Relaxed point defects in Bi4As2Se3 (P-3m1)

Each is one defect in a periodic cell, named by the atoms that it adds and removes. Nearby atoms may have rearranged, and its site needn't be the most stable one. Unless it was free, the lattice is the bulk crystal's, which may come from another functional.

Ge in place of one Bi atom (As14Bi27GeSe21, charge +1), relaxed in r2SCAN+rVV10:
63
Lattice="8.3472 7.2289 0 -2.0868 10.8433 0 0 0 16.6991" pbc="T T T"
Se -0.022 7.209 0.023
Se 4.151 7.181 0.007
Se 2.067 10.828 0.004
Se 4.159 14.425 0.021
Se 1.536 3.277 0.42
Bi 6.347 6.067 1.828
Bi 4.233 9.707 1.822
Bi 2.14 6.045 1.947
Bi 0.014 9.647 1.866
Bi 6.271 13.227 1.872
Bi 2.092 13.283 1.941
Ge 0.306 2.57 2.434
As 6.591 8.621 3.203
As 0.044 4.754 3.529
As 4.223 4.832 3.517
As 2.134 8.442 3.479
As 4.168 12.033 3.502
As 0 12.07 3.529
As 6.298 15.621 3.482
Bi 0.032 0.059 5.447
Bi 0.067 7.373 5.433
Bi 4.275 14.509 5.447
Bi 2.222 3.654 5.497
Bi 4.184 7.227 5.507
Bi 2.216 10.884 5.525
Bi 6.363 10.903 5.457
Se 0.047 2.414 6.992
Se 6.291 6.034 6.995
Se 2.186 6.091 7.013
Se 0.021 9.648 6.996
Se 4.212 9.638 7.014
Se 2.19 13.262 7.024
Se 6.346 13.285 6.976
Se -0.038 4.819 9.686
Se 4.132 4.797 9.707
Se 2.049 8.436 9.69
Se 6.219 8.411 9.693
Se -0.05 12.035 9.675
Se 4.136 12.038 9.697
Se 6.207 15.653 9.688
Bi 0.004 0.03 11.174
Bi 2.103 3.615 11.243
Bi 0.006 7.232 11.187
Bi 4.175 7.244 11.218
Bi 2.099 10.865 11.235
Bi 6.262 10.89 11.237
Bi 4.169 14.465 11.227
As -0.053 2.381 13.184
As 2.034 6.021 13.172
As 6.19 5.981 13.222
As -0.046 9.639 13.202
As 4.13 9.616 13.177
As 2.033 13.238 13.157
As 6.237 13.208 13.178
Bi -0.029 4.821 14.736
Bi 4.165 4.827 14.717
Bi -0.008 12.043 14.741
Bi 2.089 8.455 14.764
Bi 6.253 8.456 14.789
Bi 4.216 12.035 14.793
Bi 6.28 15.691 14.845
Se 6.178 10.846 16.628
Se 6.232 17.965 16.656

Ge in place of one Bi atom (As14Bi27GeSe21, atomic moments summing to 0.6 μB), loosely relaxed in r2SCAN+rVV10:
63
Lattice="8.3472 7.2289 0 -2.0868 10.8433 0 0 0 16.6991" pbc="T T T"
Se -0.012 7.23 0.001
Se 4.161 7.21 0.001
Se 8.33 7.28 0.036
Se 6.328 10.787 0.046
Se 4.165 14.439 0
Se 2.005 3.568 0.051
Bi 2.074 5.99 1.898
Bi 6.278 6.041 1.898
Bi 4.194 9.65 1.891
Bi -0.032 9.663 1.901
Bi 6.264 13.214 1.902
Bi 2.047 13.264 1.893
Ge -0.008 2.418 2.087
As 0.009 4.664 3.412
As 6.385 8.496 3.409
As -0.109 12.12 3.412
As 4.19 4.819 3.499
As 2.098 8.436 3.478
As 4.168 12.043 3.496
As 6.276 15.633 3.498
Bi -0.001 0.03 5.424
Bi 2.119 3.629 5.449
Bi 0.03 7.253 5.415
Bi 4.193 7.254 5.416
Bi 2.094 10.843 5.419
Bi 6.28 10.876 5.438
Bi 4.191 14.475 5.46
Se 0.021 9.597 6.95
Se 0.024 2.409 6.979
Se 6.277 6.047 6.975
Se 2.157 6.06 6.97
Se 4.159 9.658 6.954
Se 2.112 13.24 6.98
Se 6.315 13.272 6.98
Se -0.024 4.808 9.703
Se 4.143 4.804 9.711
Se 2.051 8.426 9.716
Se 6.228 8.433 9.714
Se -0.034 12.016 9.714
Se 4.133 12.045 9.714
Se 6.218 15.651 9.719
Bi 2.084 3.595 11.24
Bi -0.01 7.215 11.248
Bi 4.169 7.217 11.246
Bi 6.255 10.842 11.247
Bi 2.082 10.828 11.258
Bi 4.165 14.446 11.269
Bi 6.243 18.054 11.257
As -0.026 2.409 13.195
As 2.061 6.011 13.194
As 6.221 6.016 13.213
As -0.03 9.637 13.199
As 4.157 9.633 13.194
As 2.074 13.234 13.214
As 6.241 13.269 13.207
Bi 0.001 4.812 14.798
Bi 4.153 4.799 14.808
Bi 2.094 8.432 14.774
Bi 6.271 8.437 14.803
Bi 4.214 12.037 14.807
Bi -0.002 12.052 14.797
Bi 6.264 15.696 14.821
Se 2.085 10.837 16.696

Ge in place of one Bi atom (As32Bi63GeSe48, charge -1), relaxed in r2SCAN+rVV10:
144
Lattice="16.6944 0 0 8.3472 14.4578 0 0 0 16.6991" pbc="T T T"
Se 16.685 7.236 0
Se 20.856 7.234 -0.001
Se 14.602 10.848 -0.001
Se 18.771 10.847 0
Bi 8.338 2.413 1.934
Bi 16.682 2.406 1.941
Bi 6.247 6.028 1.935
Bi 10.423 6.027 1.93
Bi 14.59 6.024 1.933
Bi 18.772 6.02 1.932
Bi 12.505 9.643 1.933
Bi 16.683 9.643 1.929
Bi 20.863 9.639 1.933
Bi 10.419 13.263 1.942
Bi 14.597 13.265 1.933
Bi 18.775 13.262 1.933
Bi 22.951 13.256 1.938
Bi 4.132 2.397 1.957
Bi 12.549 2.394 1.96
Bi 8.34 9.679 1.959
As 2.072 1.202 3.516
As 6.265 1.212 3.513
As 10.438 1.21 3.512
As 14.63 1.193 3.518
As 4.172 4.825 3.514
As 8.346 4.826 3.513
As 12.52 4.827 3.514
As 16.693 4.822 3.506
As 6.261 8.439 3.513
As 10.438 8.434 3.512
As 14.607 8.437 3.505
As 18.783 8.436 3.504
As 8.348 12.069 3.513
As 12.522 12.054 3.506
As 16.697 12.055 3.506
As 20.87 12.052 3.505
Bi 4.094 0.002 5.474
Bi 12.569 -0.001 5.475
Ge 16.674 0.017 5.455
Bi 6.236 3.619 5.466
Bi 10.425 3.616 5.463
Bi 14.626 3.567 5.47
Bi 18.725 3.573 5.475
Bi 8.335 7.247 5.465
Bi 12.515 7.239 5.474
Bi 16.679 7.224 5.475
Bi 20.848 7.242 5.474
Bi 10.396 10.913 5.471
Bi 14.585 10.858 5.474
Bi 18.779 10.854 5.475
Bi 22.971 10.912 5.476
Bi 16.68 14.456 5.472
Se 16.684 2.239 6.906
Se 10.276 13.348 6.902
Se 23.114 13.354 6.903
Se 4.156 2.409 6.99
Se 8.346 2.414 6.989
Se 12.53 2.408 6.99
Se 6.26 6.031 6.991
Se 10.435 6.028 6.99
Se 14.617 6.01 6.989
Se 18.77 6.013 6.988
Se 16.695 9.643 6.987
Se 8.348 9.661 6.991
Se 12.511 9.661 6.985
Se 20.879 9.66 6.989
Se 14.59 13.259 6.987
Se 18.802 13.257 6.988
Se 2.077 1.208 9.71
Se 6.248 1.211 9.713
Se 10.422 1.209 9.715
Se 14.593 1.207 9.714
Se 4.167 4.819 9.713
Se 8.337 4.82 9.709
Se 12.506 4.819 9.715
Se 16.683 4.807 9.7
Se 6.251 8.435 9.714
Se 10.416 8.433 9.712
Se 14.592 8.432 9.709
Se 18.771 8.435 9.711
Se 8.332 12.051 9.71
Se 12.496 12.057 9.704
Se 16.684 12.056 9.708
Se 20.871 12.06 9.7
Bi 0 0.001 11.239
Bi 4.175 0.002 11.238
Bi 8.347 0.004 11.248
Bi 12.519 0 11.241
Bi 2.09 3.618 11.239
Bi 6.271 3.618 11.25
Bi 14.609 3.616 11.24
Bi 4.178 7.225 11.245
Bi 8.349 7.22 11.25
Bi 12.517 7.226 11.247
Bi 16.695 7.223 11.233
Bi 6.259 10.842 11.239
Bi 10.432 10.842 11.237
Bi 14.604 10.847 11.231
Bi 18.787 10.848 11.231
Bi 10.43 3.617 11.25
As 4.159 2.414 13.193
As 8.335 2.412 13.192
As 12.51 2.414 13.194
As 16.681 2.414 13.196
As 6.246 6.026 13.191
As 10.421 6.026 13.191
As 14.594 6.028 13.194
As 18.767 6.029 13.194
As 8.331 9.639 13.194
As 12.504 9.641 13.194
As 16.68 9.642 13.185
As 20.852 9.641 13.194
As 10.419 13.255 13.195
As 14.594 13.256 13.194
As 18.768 13.255 13.195
As 22.941 13.256 13.197
Bi 2.089 1.21 14.775
Bi 6.259 1.219 14.781
Bi 10.431 1.217 14.782
Bi 14.604 1.211 14.778
Bi 4.179 4.822 14.781
Bi 8.345 4.824 14.801
Bi 12.511 4.822 14.783
Bi 16.692 4.825 14.778
Bi 6.26 8.43 14.782
Bi 10.423 8.432 14.781
Bi 14.603 8.441 14.769
Bi 18.774 8.44 14.771
Bi 8.344 12.048 14.775
Bi 12.517 12.053 14.775
Bi 16.689 12.054 14.77
Bi 20.864 12.05 14.778
Se 4.177 0.003 16.689
Se 8.34 0.001 16.697
Se 12.506 0.005 16.689
Se 16.69 0.003 16.695
Se 6.268 3.626 16.677
Se 10.418 3.623 16.677
Se 14.597 3.626 16.688
Se 18.78 3.625 16.688
Se 8.337 7.217 16.677
Se 12.516 7.237 16.696
Se 10.433 10.84 16.688
Se 22.946 10.837 16.689

Ge in place of one Bi atom (As14Bi27GeSe21, charge +1), relaxed in HSE06:
63
Lattice="8.3472 7.2289 0 -2.0868 10.8433 0 0 0 16.6991" pbc="T T T"
Se 2.023 3.539 0.027
Se -0.051 7.175 0.037
Se 4.11 7.168 0.012
Se 6.2 17.999 0.027
Se 4.039 14.358 0.099
Bi 2.182 13.349 1.801
Bi -0.058 2.434 1.914
Bi 2.097 6.041 1.909
Bi 6.274 6.086 1.937
Bi -0.041 9.633 1.91
Bi 4.186 9.631 1.883
Bi 6.33 13.264 1.923
As 6.194 8.457 3.435
As 6.274 15.565 3.438
As 0.003 4.789 3.515
As 4.182 4.775 3.481
As 2.083 8.396 3.493
As 4.174 12.038 3.505
As -0.436 11.779 3.786
Bi 4.219 7.405 5.334
Bi 4.324 14.498 5.335
Bi 2.197 3.708 5.426
Bi 0.034 7.307 5.412
Bi 6.304 10.881 5.386
Bi 2.139 11 5.392
Ge -1.688 11.051 5.781
Se 6.762 6.294 6.543
Se 0.09 2.292 6.941
Se 2.137 6.066 6.903
Se 4.157 9.667 6.912
Se 6.302 13.217 6.908
Se 2.163 13.306 6.92
Se -0.034 9.734 6.969
Se -0.054 4.8 9.748
Se 4.134 4.804 9.75
Se 2.028 8.425 9.76
Se 6.201 8.423 9.752
Se -0.036 12.042 9.774
Se 4.13 12.028 9.757
Se 6.201 15.653 9.764
Bi -0.009 7.261 11.24
Bi 4.191 7.256 11.238
Bi 2.115 10.889 11.24
Bi 0.008 0.046 11.26
Bi 2.091 3.655 11.265
Bi 6.277 10.872 11.264
Bi 4.182 14.501 11.277
As -0.052 2.382 13.212
As 2.026 6.003 13.216
As 6.199 5.978 13.208
As -0.067 9.599 13.209
As 4.115 9.601 13.224
As 2.023 13.217 13.22
As 6.203 13.214 13.222
Bi 4.142 4.837 14.749
Bi 6.281 15.695 14.732
Bi 0.006 4.83 14.768
Bi 2.094 8.462 14.807
Bi 6.267 8.464 14.793
Bi 4.16 12.026 14.76
Bi 0.006 12.058 14.8
Se 6.21 10.719 16.681
Se 1.977 10.798 16.675

Ge in place of one Bi atom (As14Bi27GeSe21, charge -1), relaxed in HSE06:
63
Lattice="8.3472 7.2289 0 -2.0868 10.8433 0 0 0 16.6991" pbc="T T T"
Bi -0.023 2.414 1.92
Bi 2.072 6.019 1.921
Bi 6.24 6.014 1.926
Bi -0.012 9.638 1.927
Bi 2.047 13.215 1.947
Bi 6.233 13.286 1.946
Bi 4.206 9.628 1.954
As 0.007 4.819 3.485
As 4.183 4.806 3.487
As 2.106 8.436 3.486
As 6.293 8.42 3.49
As -0.004 12.043 3.483
As 4.188 12.047 3.497
As 6.266 15.671 3.485
Bi 2.048 3.591 5.438
Bi 4.214 7.229 5.435
Ge 8.34 7.244 5.404
Bi -0.012 7.293 5.432
Bi 6.27 10.795 5.432
Bi 2.028 10.869 5.431
Bi 4.208 14.512 5.444
Se 0.019 2.233 6.832
Se 6.443 6.125 6.836
Se -0.127 9.735 6.839
Se 2.113 6.038 6.915
Se 4.183 9.637 6.921
Se 2.105 13.273 6.923
Se 6.296 13.253 6.917
Se -0.028 4.808 9.768
Se 4.151 4.825 9.769
Se 2.049 8.439 9.768
Se 6.233 8.438 9.771
Se 4.144 12.048 9.777
Se -0.026 12.052 9.774
Se 6.231 15.666 9.774
Bi 2.09 3.604 11.284
Bi -0.007 7.209 11.282
Bi 4.167 7.228 11.28
Bi -2.086 10.838 11.287
Bi 2.08 10.832 11.288
Bi 6.257 10.829 11.288
Bi 4.173 14.453 11.286
As -0.016 2.422 13.213
As 2.073 6.039 13.213
As 6.243 6.036 13.209
As -0.014 9.649 13.207
As 4.16 9.65 13.215
As 2.071 13.267 13.214
As 6.243 13.265 13.214
Bi 0.01 4.829 14.793
Bi 4.188 4.827 14.795
Bi 2.096 8.443 14.794
Bi 6.274 8.449 14.796
Bi 0.018 12.048 14.796
Bi 4.185 12.056 14.803
Bi 6.262 15.669 14.794
Se 0 0.005 16.683
Se 2.082 3.629 16.683
Se 0.006 7.232 16.683
Se 4.165 7.231 16.684
Se 6.257 10.837 16.664
Se 2.072 10.857 16.672
Se 4.195 14.476 16.665
